Relaxed structures: amorphous SiO2/HfO2 with an oxide layer of 75% Nb and 25% Ra

Each slab has the added oxide between SiO2 below and HfO2 above. Learned potentials melted, quenched and relaxed it. DFT then relaxed only its middle, for up to 12 steps.

A slab (Hf24Nb6O113Ra2Si24), relaxed in r2SCAN:
169
Lattice="10.5 0 0 0 10.5 0 0 0 30" pbc="T T F"
O 0.666 5.363 5.224
O 9.705 2.914 5.306
O 2.442 7.147 5.593
O 10.183 0.298 5.733
O 4.953 0.424 5.664
O 7.594 1.298 5.744
O 0.193 8.203 5.83
O 2.316 9.972 5.83
Si 10.303 4.247 6.039
Si 0.956 6.766 6.047
Si 9.18 1.547 6.082
O 4.221 5.457 6.072
O 5.508 2.968 6.199
Si 6.073 1.426 6.346
O 6.653 5.391 6.337
O 4.506 8.368 6.292
Si 0.749 9.684 6.296
Si 3.874 9.891 6.367
O 9.153 5.271 6.498
Si 3.725 6.947 6.529
Si 5.353 4.503 6.716
Si 7.882 5.614 7.342
O 0.578 3.699 7.36
O 0.909 6.389 7.646
O 9.308 1.839 7.681
O 6.154 0.969 7.912
O 0.769 9.697 7.929
O 3.804 10.355 7.931
O 7.91 7.113 7.993
O 3.369 6.848 8.126
O 5.13 4.514 8.337
Si 10.492 2.656 8.456
O 7.689 4.542 8.564
O 1.204 1.643 8.834
Si 2.011 6.292 8.832
Si 4.909 0.551 8.881
Si 1 0.081 9.255
Si 6.318 4.74 9.422
O 2.3 4.834 9.524
O 4.392 1.923 9.573
Si 7.742 7.168 9.611
O 9.855 3.363 9.754
O 6.411 6.269 9.983
O 1.509 7.224 10.063
O 5.274 10.08 10.125
O 9.054 6.446 10.249
O 2.207 10.107 10.239
O 10.174 10.489 10.192
O 7.647 8.619 10.306
O 6.167 3.681 10.609
Si 4.956 2.65 10.912
Si 2.434 4.387 11.098
Si 10.02 3.372 11.379
O 3.709 3.489 11.484
O 1.111 3.606 11.543
Si 1.602 7.021 11.675
Si 5.247 10.427 11.721
Si 9.991 0.383 11.757
O 5.588 1.516 11.89
O 9.5 1.915 11.876
Si 9.2 6.235 11.851
Si 7.74 8.793 11.937
Si 2.274 9.905 11.857
O 2.578 5.762 11.966
O 9.158 4.603 12.071
O 0.158 6.72 12.331
O 2.155 8.37 12.32
O 3.749 10.333 12.349
O 6.318 9.429 12.424
O 8.911 9.841 12.351
O 0.979 0.219 12.488
O 8.1 7.282 12.503
O 0.369 2.888 13.929
O 2.905 2.598 14.662
O 5.319 4.192 14.735
O 8.793 5.651 15.067
Nb 1.046 1.602 15.171
Hf 10.321 4.306 15.239
O 1.742 5.152 15.175
Nb 3.533 4.181 15.342
O 8.637 3.1 15.373
O 7.109 0.557 15.598
O 6.518 6.447 15.634
O 2.082 0.18 15.662
O 9.872 0.735 15.693
Hf 7.113 4.426 15.694
O 4.739 8.811 15.898
O 10.407 7.442 16.336
Ra 4.572 0.898 16.39
O 3.679 6.236 16.412
Nb 8.257 1.434 16.537
O 0.725 2.817 16.567
Nb 8.598 6.901 16.725
Nb 5.238 7.339 16.669
O 7.485 8.431 16.878
O 6.825 2.873 17.003
O 3.755 3.552 17.006
Hf 1.603 6.276 17.003
O 10.396 5.077 17.196
O 7.777 5.269 17.502
Ra 0.507 9.625 17.684
O 8.446 0.217 18.2
O 1.982 7.594 18.418
O 9.01 2.737 18.605
O 2.082 5.021 18.563
O 5.713 7.593 18.558
O 8.898 7.604 18.628
O 5.72 10.147 18.592
Hf 0.377 3.666 18.747
O 2.025 2.401 18.816
O 5.36 4.946 18.759
Nb 7.185 9.123 18.947
O 5.347 2.385 18.952
Hf 7.029 3.755 18.969
Hf 3.716 3.759 19.146
O 10.482 5.235 19.958
O 3.549 0.083 20.07
O 0.193 0.191 20.059
Hf 8.982 1.289 20.196
Hf 2.068 6.655 20.223
Hf 5.332 0.945 20.296
O 7.365 5.358 20.251
Hf 5.41 6.429 20.252
Hf 9.078 6.542 20.326
Hf 1.937 1.162 20.392
O 7.339 10.478 20.439
O 3.655 5.263 20.524
O 7.158 7.939 20.619
O 7.303 2.593 20.673
O 0.183 2.652 20.692
O 3.752 7.73 20.718
O 3.688 2.535 20.817
O 0.287 7.703 20.774
O 1.972 1.427 22.388
O 5.475 1.424 22.383
O 8.973 1.428 22.382
O 1.98 6.677 22.369
O 5.475 6.676 22.38
O 8.974 6.678 22.373
O 1.98 3.952 22.572
O 5.477 3.952 22.573
O 8.978 3.955 22.571
O 1.978 9.207 22.566
O 5.479 9.203 22.579
O 8.976 9.206 22.574
Hf 0.226 2.84 22.867
Hf 3.728 2.837 22.866
Hf 7.228 2.838 22.862
Hf 0.227 8.093 22.852
Hf 3.727 8.089 22.858
Hf 7.228 8.09 22.864
Hf 1.976 0.172 23.968
Hf 5.478 0.175 23.968
Hf 8.977 0.177 23.966
Hf 1.98 5.429 23.956
Hf 5.479 5.423 23.963
Hf 8.979 5.428 23.959
O 0.22 1.472 24.344
O 3.727 1.469 24.342
O 7.225 1.469 24.337
O 0.228 6.723 24.323
O 3.722 6.721 24.333
O 7.231 6.718 24.336
O 0.229 4.283 24.386
O 3.73 4.278 24.388
O 7.228 4.277 24.387
O 0.229 9.529 24.384
O 3.724 9.526 24.387
O 7.23 9.527 24.394

A slab (Hf24Nb6O113Ra2Si24), relaxed in r2SCAN:
169
Lattice="10.5 0 0 0 10.5 0 0 0 30" pbc="T T F"
O 6.724 8.22 5.048
O 9.567 7.525 5.069
O 1.742 6.793 5.525
O 4.538 7.1 5.569
Si 8.147 7.855 5.837
Si 0.199 6.823 6.048
Si 5.357 8.448 5.986
O 7.968 3.675 6.218
O 10.166 5.298 6.297
Si 3.17 6.574 6.297
O 4.016 9.436 6.328
O 6.979 1.038 6.51
O 5.403 3.307 6.498
O 3.407 5.007 6.549
O 8.493 9.266 6.619
O 7.877 6.436 6.682
Si 6.842 2.643 6.846
Si 8.683 5.002 6.903
O 6.141 8.973 7.343
Si 7.304 10.127 7.331
O 0.11 7.643 7.449
Si 4.506 4.257 7.465
O 3.148 7.397 7.702
Si 3.329 9.028 7.777
O 1.824 9.548 8.026
O 5.345 5.358 8.378
O 6.963 2.756 8.456
O 3.683 3.305 8.476
O 8.854 4.557 8.477
Si 0.592 8.653 8.613
O 7.638 0.006 8.857
O 9.391 1.949 9.103
O 4.172 9.455 9.092
O 10.077 9.801 9.097
Si 8.321 3.199 9.235
Si 9.045 0.413 9.574
Si 5.302 5.763 9.922
O 0.948 7.759 9.881
Si 3.33 3.618 10.069
O 4.384 7.058 10.138
O 1.831 4.299 10.177
O 6.837 6.119 10.308
Si 4.743 8.609 10.377
O 6.367 8.682 10.583
O 4.524 4.558 10.67
O 7.901 3.387 10.789
O 8.903 7.862 10.826
O 3.317 2.376 11.093
Si 7.35 7.474 11.059
O 9.038 0.339 11.177
Si 10.476 7.568 11.151
Si 0.857 4.611 11.438
O 0.023 5.995 11.446
O 10.236 3.493 11.759
O 4.045 8.937 11.791
O 1.771 0.621 12.076
Si 8.669 3.394 12.229
O 0.625 8.521 12.281
Si 3.029 1.6 12.472
O 7.133 7.089 12.614
O 1.789 4.736 12.747
Si 8.895 0.434 12.783
O 4.33 0.714 12.88
Si 1.181 9.889 12.973
O 8.508 1.997 13.07
O 8.068 4.58 13.171
Si 4.088 9.651 13.244
O 7.727 9.872 13.161
O 10.284 0.023 13.576
O 2.538 9.498 13.847
O 2.79 2.434 13.865
Nb 7.278 6.088 14.212
O 5.337 9.178 14.181
Nb 1.177 5.322 14.444
O 2.707 6.571 14.54
Si 6.95 9.353 14.503
O 5.524 5.936 14.65
O 0.038 3.659 14.813
O 10.287 6.397 14.753
O 7.534 7.874 15.014
O 7.377 10.474 15.575
Nb 3.251 2.636 15.753
O 7.948 5.092 15.835
Nb 3.858 5.808 15.819
O 2.244 4.602 15.915
Nb 9.23 3.685 16.124
O 4.561 4.025 16.241
O 4.311 1.333 16.416
O 8.386 2.165 16.764
O 1.954 2.126 16.952
Ra 9.303 7.29 17.226
O 3.647 6.782 17.298
Nb 8.002 0.193 17.426
O 2.914 9.488 17.355
O 10.023 4.395 17.582
O 6.994 9.169 17.724
O 9.655 10.001 17.84
Hf 3.049 0.764 18.095
Ra 6.494 3.85 18.688
Hf 3.343 8.256 18.805
O 7.413 0.765 19.17
O 5.24 7.631 19.237
O 1.21 8.041 19.213
O 3.943 2.283 19.251
O 1.481 0.287 19.427
O 8.601 5.831 19.404
O 4.503 10.2 19.417
O 4.507 5.096 19.612
O 1.438 5.421 19.563
Hf 10.092 4.399 19.743
O 8.445 8.6 19.813
Hf 6.424 9.204 19.762
Hf 10.353 9.395 19.852
O 1.052 2.959 20.041
O 8.816 2.942 20.106
Hf 2.915 4.002 20.11
O 3.192 7.734 20.831
Hf 4.624 1.265 21.041
O 6.234 2.538 21.046
Hf 4.965 6.482 21.041
Hf 7.898 1.545 21.11
Hf 1.419 6.789 21.071
Hf 8.328 6.873 21.129
Hf 1.454 1.356 21.169
O 10.033 0.351 21.348
O 6.536 7.888 21.314
O 10.258 7.967 21.35
O 6.435 0.016 21.478
O 10.068 5.345 21.542
O 6.659 5.41 21.529
O 3.001 0.094 21.631
O 3.11 2.625 21.577
O 2.999 5.341 21.645
O 1.281 1.252 23.221
O 4.793 1.253 23.218
O 8.286 1.259 23.218
O 1.29 6.501 23.213
O 4.785 6.504 23.216
O 8.285 6.506 23.213
O 1.287 3.972 23.409
O 4.786 3.974 23.406
O 8.286 3.979 23.413
O 1.284 9.224 23.411
O 4.785 9.226 23.415
O 8.285 9.229 23.41
Hf 3.036 5.09 23.697
Hf 6.535 5.093 23.696
Hf 10.037 5.091 23.696
Hf 3.035 10.338 23.701
Hf 6.535 10.344 23.703
Hf 10.035 10.344 23.702
Hf 1.285 2.505 24.804
Hf 4.787 2.507 24.8
Hf 8.286 2.506 24.805
Hf 1.284 7.752 24.799
Hf 4.785 7.753 24.802
Hf 8.284 7.756 24.798
O 3.038 1.21 25.171
O 6.54 1.212 25.178
O 10.033 1.211 25.179
O 3.037 3.651 25.226
O 6.533 3.655 25.225
O 10.037 3.654 25.228
O 3.036 6.457 25.171
O 6.534 6.461 25.17
O 10.038 6.46 25.168
O 3.032 8.9 25.23
O 6.536 8.902 25.228
O 10.034 8.901 25.226

A slab (Hf24Nb6O113Ra2Si24), relaxed in r2SCAN:
169
Lattice="10.5 0 0 0 10.5 0 0 0 30" pbc="T T F"
O 8.241 4.316 5.25
O 5.349 4.508 5.383
O 0.232 5.026 5.369
O 10.277 2.437 5.771
O 2.716 5.594 5.783
O 0.695 7.567 5.84
Si 9.689 3.949 5.955
O 0.072 10.287 6.018
Si 6.854 4.629 6.065
O 8.18 1.117 6.212
Si 1.188 6.043 6.187
O 2.595 9.152 6.199
Si 3.985 4.705 6.308
O 5.634 1.477 6.432
O 3.477 3.138 6.547
Si 0.996 9.025 6.506
Si 9.772 1.103 6.57
O 6.851 6.189 6.574
O 5.046 8.304 7.011
Si 7.044 1.832 7.127
Si 4.295 1.884 7.244
O 6.988 3.467 7.216
Si 3.743 9.258 7.348
Si 5.669 6.847 7.514
O 3.729 0.395 7.561
O 9.613 4.097 7.583
O 4.532 5.652 7.559
O 0.929 5.877 7.798
O 0.747 9.041 8.117
O 9.845 1.242 8.221
O 7.288 1.22 8.623
O 4.702 2.615 8.628
Si 10.188 5.199 8.621
O 3.22 8.6 8.741
O 8.946 6.193 8.906
O 6.398 7.083 8.939
Si 8.708 1.454 9.418
Si 1.731 8.436 9.373
O 3.193 4.637 9.802
Si 7.586 6.349 9.776
Si 3.875 3.157 9.912
O 0.448 4.608 9.905
O 1.723 6.899 10
O 7.061 4.889 10.243
O 8.565 2.805 10.38
Si 1.826 5.33 10.426
O 9.056 0.312 10.481
O 1.504 9.347 10.659
O 2.692 2.358 10.798
O 4.985 2.722 11.042
O 8.089 7.112 11.126
Si 7.839 3.934 11.318
O 1.777 5.07 12.037
Si 9.374 0.162 12.05
Si 3.773 2.227 12.062
O 8.908 4.897 12.148
O 3.709 8.581 12.069
O 0.422 0.325 12.447
Si 8.989 6.516 12.362
O 8.742 9.206 12.405
Nb 2.179 9.915 12.417
O 6.818 3.523 12.513
O 0.062 6.911 12.509
O 5.203 5.625 12.559
O 3.486 0.811 12.748
O 8.461 1.175 12.958
Si 5.497 4.14 13.242
Si 1.322 6.117 13.211
Nb 4.548 7.318 13.155
O 6.148 8.483 13.249
O 4.079 3.288 13.252
Si 7.717 8.698 13.541
O 2.729 6.8 13.568
O 8.285 7.132 13.756
O 1.948 9.31 14.054
Si 8.105 0.944 14.525
O 0.762 5.707 14.708
O 5.835 4.163 14.825
O 7.926 9.795 14.753
O 6.763 1.679 15.014
O 4.862 6.788 15.005
O 9.324 1.616 15.365
Nb 6.183 2.98 16.35
Nb 1.313 6.194 16.52
O 2.695 7.518 16.542
Ra 2.809 10.291 16.462
O 7.987 3.492 16.633
Ra 7.99 6.4 16.582
O 2.836 5.054 16.736
Nb 4.323 6.355 16.754
Nb 9.791 2.692 16.892
O 5.175 1.606 17.112
O 0.109 4.421 17.098
O 0.05 7.495 17.091
O 5.493 4.739 17.221
O 0.503 1.319 17.261
O 5.478 7.781 17.281
O 9.318 2.619 18.782
O 1.439 6.207 18.807
O 6.663 2.857 18.877
O 4.136 6.304 18.917
O 1.474 9.74 18.872
O 4.157 9.857 18.944
O 9.462 9.759 19.038
O 6.67 9.865 18.984
O 9.388 6.239 19.069
O 6.675 6.314 19.09
O 1.288 2.816 19.218
O 4.154 2.865 19.178
Hf 0.188 8.037 19.211
Hf 0.309 0.923 19.325
Hf 5.446 1.1 19.253
Hf 5.552 8.152 19.298
Hf 5.49 4.544 19.374
Hf 0.295 4.581 19.377
Hf 8.051 2.781 20.508
Hf 2.853 6.314 20.508
Hf 2.858 9.754 20.502
Hf 8.077 9.835 20.515
Hf 2.789 2.799 20.589
Hf 8.062 6.316 20.579
O 6.932 1.111 20.734
O 1.688 7.995 20.65
O 1.735 0.951 20.773
O 6.965 4.501 20.811
O 1.71 4.652 20.825
O 6.988 8.101 20.786
O 9.481 1.096 20.944
O 9.497 4.427 20.938
O 4.236 8.05 20.937
O 4.243 1.01 20.964
O 4.235 4.655 21.003
O 9.504 8.022 20.952
O 3.097 9.796 22.65
O 3.099 2.803 22.651
O 8.348 2.796 22.651
O 3.098 6.298 22.651
O 8.348 6.3 22.651
O 8.347 9.799 22.652
O 0.378 2.797 22.847
O 5.627 2.798 22.849
O 0.376 6.294 22.848
O 5.627 6.299 22.846
O 0.374 9.796 22.847
O 5.628 9.799 22.848
Hf 4.515 1.047 23.132
Hf 9.763 1.048 23.134
Hf 4.513 4.549 23.134
Hf 9.763 4.545 23.134
Hf 4.513 8.049 23.133
Hf 9.762 8.045 23.133
Hf 1.851 2.797 24.237
Hf 7.1 2.797 24.238
Hf 1.85 6.295 24.237
Hf 7.099 6.298 24.236
Hf 1.849 9.796 24.234
Hf 7.101 9.798 24.238
O 3.147 1.049 24.602
O 8.398 1.051 24.609
O 8.394 4.548 24.606
O 3.147 4.551 24.609
O 3.148 8.047 24.608
O 8.398 8.048 24.609
O 0.706 1.047 24.66
O 5.955 1.047 24.663
O 0.704 4.546 24.664
O 5.953 4.549 24.661
O 0.706 8.046 24.658
O 5.956 8.05 24.66

A slab (Hf24Nb6O113Ra2Si24), relaxed in r2SCAN:
169
Lattice="10.5 0 0 0 10.5 0 0 0 30" pbc="T T F"
O 6.974 1.133 5.252
O 4.211 0.313 5.432
O 9.504 0.503 5.442
O 8.792 3.213 5.441
O 1.548 0.157 5.476
Si 8.408 1.641 5.84
O 10.424 8.464 5.97
Si 5.689 0.572 6.102
Si 2.854 0.858 6.148
O 9.564 5.928 6.09
Si 0.152 10.073 6.135
O 3.076 2.492 6.223
Si 8.686 4.574 6.387
O 7.142 5.053 6.368
O 6.045 9.573 6.597
Si 9.586 7.378 6.867
O 4.683 4.481 6.985
O 8.088 7.968 6.966
O 5.433 1.809 7.139
Si 4.251 2.934 7.285
Si 5.97 5.375 7.432
O 8.391 1.663 7.475
O 5.741 6.997 7.511
Si 6.633 8.383 7.509
O 2.651 0.529 7.758
O 0.504 2.255 7.813
O 0.215 10.229 7.771
O 9.149 4.119 7.881
Si 9.465 2.589 8.277
Si 1.196 0.878 8.392
O 10.138 7.206 8.4
O 3.826 2.789 8.824
O 6.43 4.784 8.868
O 6.766 9.087 8.951
O 1.865 7.223 9.827
O 9.685 2.551 9.915
Si 0.234 7.356 9.861
O 1.242 0.919 9.989
O 5.978 0.977 9.983
Si 3.433 3.335 10.298
O 10.143 8.795 10.294
Si 6.567 9.994 10.269
Si 5.943 4.787 10.43
O 1.816 3.383 10.537
O 4.288 4.729 10.477
Si 0.619 2.26 10.681
O 8.053 10.28 10.867
O 6.477 3.369 11.001
O 10.218 6.293 10.995
Si 5.702 1.972 11.224
Si 2.511 7.183 11.331
O 4.106 2.283 11.365
O 6.596 5.932 11.363
Si 9.086 9.173 11.424
O 5.581 9.39 11.379
O 4.088 7.362 11.472
O 8.189 7.936 11.911
O 1.979 5.841 12.127
O 1.79 8.436 12.06
O 0.323 1.906 12.217
Si 0.386 6.029 12.481
Si 4.756 8.493 12.467
O 6.319 1.367 12.611
Si 7.166 6.881 12.563
O 9.92 9.834 12.626
O 10.124 4.746 13.12
Si 0.062 0.675 13.244
O 5.956 7.695 13.284
O 3.752 9.2 13.473
O 0.261 7.21 13.584
O 7.945 6.134 13.761
O 1.43 0.206 13.934
O 7.862 3.621 13.855
Nb 7.58 1.826 13.955
Nb 1.599 8.63 13.987
O 9.326 1.194 14.177
Si 8.882 4.882 14.173
O 2.549 7.489 15.083
O 6.747 1.315 15.432
Ra 3.059 1.835 15.548
O 0.248 9.023 15.488
O 9.361 4.763 15.683
O 5.674 3.9 15.963
Ra 6.502 9.023 16.391
O 3.631 9.692 16.422
O 0.773 2.598 16.614
Nb 3.169 8.047 16.882
Nb 6.343 2.741 17.085
O 8.729 7.526 17.128
Nb 10.236 3.947 17.248
O 4.738 7.128 17.23
Nb 10.039 8.779 17.22
O 8.723 10.225 17.213
O 4.952 1.473 17.308
O 8.283 2.6 17.378
O 1.323 7.815 17.464
O 1.03 5.165 17.642
Hf 8.736 1.036 18.747
O 9.338 4.931 18.837
O 0.113 10.348 18.792
O 6.014 3.148 18.936
O 3.199 8.037 19.023
O 3.116 0.212 19.13
O 6.732 0.532 19.078
O 10.272 2.529 19.057
O 3.231 5.543 19.137
O 6.608 5.596 19.094
O 6.661 8.151 19.115
O 3.035 2.709 19.158
Hf 1.5 6.592 19.218
O 10.102 7.758 19.2
Hf 4.803 1.423 19.42
Hf 4.925 6.683 19.421
Hf 8.278 6.661 19.421
Hf 1.48 1.369 19.567
O 8.655 10.443 20.53
Hf 9.898 3.962 20.616
Hf 3.09 4.097 20.618
O 1.16 5.111 20.561
Hf 6.778 9.485 20.605
Hf 6.603 4.129 20.653
Hf 10.263 9.204 20.663
Hf 3.19 9.304 20.652
O 4.95 10.418 20.826
O 4.873 5.206 20.914
O 8.262 2.711 20.95
O 8.33 5.322 21.013
O 1.474 7.855 20.999
O 1.402 10.439 21.011
O 1.345 2.653 21.129
O 4.839 2.659 21.101
O 4.832 7.907 21.065
O 8.373 7.979 21.081
O 3.108 3.816 22.744
O 6.619 3.814 22.747
O 10.116 3.816 22.747
O 3.111 9.064 22.739
O 6.62 9.064 22.741
O 10.114 9.065 22.74
O 3.11 1.287 22.939
O 6.616 1.287 22.936
O 10.112 1.288 22.941
O 3.114 6.536 22.939
O 6.612 6.535 22.935
O 10.111 6.535 22.939
Hf 1.361 2.403 23.23
Hf 4.863 2.401 23.223
Hf 8.364 2.405 23.228
Hf 1.362 7.65 23.221
Hf 4.864 7.651 23.224
Hf 8.363 7.652 23.222
Hf 3.111 5.065 24.331
Hf 6.612 5.067 24.33
Hf 10.112 5.065 24.332
Hf 3.111 10.312 24.326
Hf 6.615 10.316 24.326
Hf 10.112 10.312 24.327
O 4.863 0.96 24.748
O 1.364 3.769 24.706
O 4.859 3.77 24.694
O 8.367 3.77 24.705
O 1.365 9.016 24.696
O 4.864 9.019 24.694
O 8.366 9.019 24.697
O 1.361 0.958 24.756
O 8.362 0.962 24.755
O 1.361 6.212 24.753
O 4.864 6.212 24.756
O 8.359 6.214 24.753

A slab (Hf24Nb6O113Ra2Si24), relaxed in r2SCAN:
169
Lattice="10.5 0 0 0 10.5 0 0 0 30" pbc="T T F"
O 3.003 5.303 5.26
O 2.218 7.992 5.293
O 0.328 6.162 5.493
O 0.389 10.054 5.53
O 3.007 0.001 5.822
O 3.948 2.685 5.813
Si 1.937 6.441 5.798
O 8.006 0.011 5.951
O 5.602 4.932 6.04
O 9.13 8.247 6.019
Si 4.059 4.326 6.106
Si 1.809 9.397 6.055
O 8.254 5.712 6.257
Si 9.46 9.825 6.314
Si 9.542 6.713 6.371
Si 3.913 1.186 6.532
O 5.473 0.71 6.688
Si 6.841 5.403 7.037
Si 6.946 0.243 7.194
O 2.064 6.485 7.423
O 3.537 4.511 7.586
O 1.465 8.93 7.618
O 9.767 10.467 7.804
O 6.519 6.773 7.86
O 10.076 6.903 7.897
O 3.166 1.264 7.978
O 7.665 1.368 8.145
O 7.048 4.171 8.092
O 6.835 9.361 8.064
Si 1.074 7.456 8.258
Si 9.141 1.09 8.82
Si 6.793 7.977 8.919
O 10.055 2.446 9.056
O 1.505 4.391 9.097
Si 3.109 4.682 9.126
Si 3.071 0.718 9.526
Si 7.807 4.357 9.533
O 9.386 4.749 9.483
O 3.66 6.102 9.648
Si 0.152 3.788 9.714
O 1.345 7.223 9.833
O 5.526 7.856 9.912
O 7.973 8.287 10.015
O 3.139 9.673 10.044
O 8.682 0.477 10.23
O 1.692 1.301 10.195
O 3.799 3.715 10.229
O 10.348 9.126 10.201
O 4.352 1.292 10.33
O 7.262 5.643 10.341
O 7.472 3.033 10.403
Si 4.579 6.844 10.735
Si 8.863 9.448 10.679
Si 0.635 8.01 11.059
Si 4.112 2.553 11.306
O 0.494 3.426 11.261
Si 1.289 2.046 11.595
Si 3.114 9.214 11.637
O 5.278 5.815 11.795
O 3.793 7.774 11.766
Si 6.888 5.698 11.93
Si 7.073 2.865 11.973
O 10.144 7.138 11.966
O 1.586 8.888 12.012
O 5.471 2.647 12.165
O 2.756 2.392 12.25
O 8.861 9.683 12.33
O 0.225 1.196 12.486
O 7.983 1.702 12.61
O 7.349 4.313 12.655
O 7.527 6.897 12.744
O 3.712 10.182 12.787
Si 9.242 0.709 12.972
Nb 9.172 7.477 13.671
O 0.304 8.303 14.349
O 9.171 0.583 14.563
O 9.405 5.954 14.74
Nb 3.803 10.322 14.734
O 8.089 8.475 14.778
O 5.631 9.679 14.847
O 1.872 10.417 14.926
O 4.139 1.574 15.103
Hf 7.445 10.357 15.393
O 3.173 8.406 15.67
Nb 1.311 8.736 15.865
O 6.648 1.667 16.091
Ra 5.768 7.257 16.238
Ra 1.361 2 16.421
Nb 9.624 5.795 16.669
O 0.34 7.24 16.717
Nb 5.094 1.816 17.046
O 0.244 4.409 16.98
O 7.779 5.349 17.039
O 3.993 0.184 17.081
O 3.98 3.354 17.089
O 7.469 9.572 17.106
O 0.527 9.906 17.165
O 5.922 3.167 18.584
O 5.555 5.761 18.735
O 5.606 8.584 18.75
O 5.71 0.698 18.753
O 2.071 3.25 18.828
O 2.271 5.739 18.82
O 9.485 5.98 18.753
O 2.177 8.606 18.772
O 2.079 0.583 18.911
O 9.281 0.586 18.903
O 9.183 3.414 18.884
O 9.286 8.65 18.911
Hf 3.885 4.415 18.95
Hf 7.439 4.523 18.971
Hf 7.5 9.735 19.086
Hf 3.893 9.792 19.073
Hf 0.48 4.465 19.215
Nb 0.442 9.738 19.166
Hf 2.256 7.118 20.306
Hf 5.635 7.129 20.287
Hf 2.185 1.905 20.387
Hf 5.779 1.937 20.381
Hf 9.161 1.958 20.364
O 4.009 3.018 20.409
Hf 9.226 7.188 20.356
O 7.418 8.237 20.497
O 7.419 3.079 20.613
O 7.5 5.742 20.637
O 0.516 8.307 20.566
O 3.933 8.271 20.558
O 0.429 3.005 20.683
O 0.456 0.44 20.794
O 3.967 0.487 20.755
O 7.412 0.512 20.772
O 3.961 5.721 20.775
O 0.474 5.761 20.811
O 5.71 6.872 22.45
O 9.213 6.869 22.448
O 2.206 1.621 22.467
O 5.703 1.622 22.464
O 9.204 1.623 22.465
O 2.206 6.869 22.451
O 5.708 4.342 22.643
O 9.208 4.341 22.648
O 2.209 4.339 22.65
O 2.208 9.594 22.655
O 5.706 9.595 22.659
O 9.209 9.595 22.652
Hf 0.458 0.21 22.947
Hf 7.458 0.211 22.948
Hf 0.459 5.456 22.931
Hf 3.958 5.458 22.93
Hf 7.458 5.46 22.929
Hf 3.957 0.211 22.951
Hf 2.208 2.874 24.049
Hf 5.707 2.877 24.044
Hf 9.206 2.875 24.047
Hf 2.207 8.117 24.039
Hf 5.708 8.12 24.04
Hf 9.21 8.118 24.036
O 0.453 1.576 24.421
O 3.959 1.579 24.424
O 7.455 1.581 24.42
O 0.458 6.82 24.407
O 3.961 6.826 24.402
O 7.46 6.827 24.402
O 0.458 4.019 24.464
O 3.959 4.023 24.465
O 7.455 4.025 24.463
O 0.458 9.263 24.468
O 3.954 9.266 24.474
O 7.461 9.267 24.469
